Relaxed structures: K0.5Na0.5TaO3/BaSnO3 on PrScO3(001)

Each layer is strained to the substrate's lattice, and an alloy is one ordered cell. In a superlattice, the layers' middles were held while the interfaces relaxed.

Bulk K0.5Na0.5TaO3, strained in its (001) plane, started from a⁻a⁻c⁻ tilts (K0.5Na0.5TaO3), relaxed in r2SCAN:
{"group": "P2/c", "cell": {"a": 5.708, "b": 5.708, "c": 7.889, "beta": 90.0}, "sites": [["K", "2e", 0, 0.5, 0.25], ["Na", "2f", 0.5, 0, 0.25], ["O", "2e", 0, 0.0001, 0.25], ["O", "2f", 0.5, 0.4998, 0.25], ["O", "4g", 0.252, 0.248, 0.5001], ["O", "4g", 0.2522, 0.2478, 0], ["Ta", "2a", 0, 0, 0], ["Ta", "2b", 0.5, 0.5, 0]]}

A superlattice of the two layers (11 Ba, 7 K, 6 Na, 72 O, 11 Sn and 13 Ta atoms), relaxed in r2SCAN:
120
Lattice="5.708 0 0 0 5.708 0 0 -0.0013 48.7397" pbc="T T T"
Sn 0 5.706 0.02
O 1.449 1.466 0.087
O 4.246 1.453 0.09
O 4.259 4.24 0.089
O 1.462 4.252 0.09
Ba 0 2.852 2.104
O 2.854 2.853 2.079
O 0 5.707 2.109
Ba 2.854 5.707 2.113
O 1.47 1.385 4.198
O 4.322 1.469 4.197
Sn 2.854 2.853 4.2
O 1.386 4.238 4.197
O 4.238 4.322 4.197
Sn 0 5.707 4.204
Ba 2.854 -0.001 6.302
Ba 0 2.853 6.301
O 2.855 2.853 6.299
O 5.707 5.707 6.298
Sn 0 0 8.4
O 4.205 1.35 8.401
O 1.351 1.503 8.399
Sn 2.854 2.854 8.4
O 4.357 4.204 8.401
O 1.503 4.357 8.399
O 0.001 -0.001 10.5
Ba 2.854 -0.001 10.5
Ba 0 2.853 10.5
O 2.853 2.853 10.5
Sn 0 -0.001 12.6
O 1.503 1.35 12.601
O 4.357 1.503 12.599
Sn 2.854 2.853 12.6
O 1.351 4.204 12.601
O 4.205 4.357 12.599
Ba 2.854 -0.001 14.7
O 5.707 -0.001 14.7
Ba 0 2.853 14.7
O 2.855 2.853 14.7
Sn 0 -0.001 16.798
O 4.213 1.358 16.796
O 1.361 1.492 16.792
Sn 2.854 2.853 16.798
O 4.347 4.214 16.792
O 1.495 4.348 16.795
O 0 -0.001 18.891
Ba 0 2.853 18.89
O 2.854 2.853 18.891
Ba 2.854 5.707 18.914
O 1.429 1.424 20.986
O 4.317 1.462 20.983
Sn 2.854 2.853 20.983
O 1.391 4.244 20.984
O 4.28 4.281 20.985
Sn 0 5.707 20.983
Ba 0.001 2.853 22.984
K 2.854 5.707 22.986
O 2.854 2.853 23.119
O 0 5.707 23.119
Ta 0.001 -0.001 25.071
O 1.409 1.444 25.083
O 4.297 1.441 25.084
Ta 2.855 2.853 25.071
O 1.411 4.264 25.083
O 4.299 4.262 25.084
O 0.001 -0.001 27.05
K 2.854 -0.001 27.051
Na 0.002 2.853 27.144
O 2.853 2.853 27.05
Ta 0 -0.001 29.019
O 1.414 1.439 29.018
O 4.294 1.439 29.016
Ta 2.855 2.853 29.019
O 1.414 4.267 29.018
O 4.294 4.267 29.016
K 2.854 -0.001 30.992
Na 0.001 2.853 31.018
O 2.856 2.853 30.989
O 5.706 5.706 30.989
Ta 0 -0.001 32.962
O 1.415 1.438 32.959
O 4.293 1.438 32.963
Ta 2.854 2.853 32.962
O 1.415 4.268 32.96
O 4.293 4.268 32.964
O 0.003 -0.001 34.934
K 2.854 -0.001 34.934
Na 0.001 2.854 34.934
O 2.85 2.853 34.934
Ta 0 -0.001 36.906
O 1.415 1.438 36.908
O 4.293 1.438 36.904
Ta 2.854 2.853 36.906
O 1.415 4.268 36.908
O 4.293 4.268 36.904
K 2.854 -0.001 38.878
O 5.705 -0.001 38.878
O 2.858 2.853 38.878
Na 5.707 2.851 38.878
O 1.416 1.438 40.849
Ta 2.854 2.85 40.848
O 1.415 4.266 40.849
O 4.292 1.438 40.852
O 4.293 4.266 40.852
Ta 0 5.704 40.86
O 0.001 -0.001 42.823
Na 5.706 2.843 42.805
O 2.853 2.851 42.822
K 2.853 5.704 42.824
O 1.418 1.442 44.794
O 4.29 1.442 44.793
Ta 2.851 2.847 44.784
O 1.417 4.26 44.793
O 4.291 4.26 44.792
Ta 5.706 5.7 44.817
Na 5.705 2.842 46.627
O 0 5.706 46.739
O 2.855 2.852 46.783
K 2.853 5.704 46.778
Ta 2.854 2.851 48.735
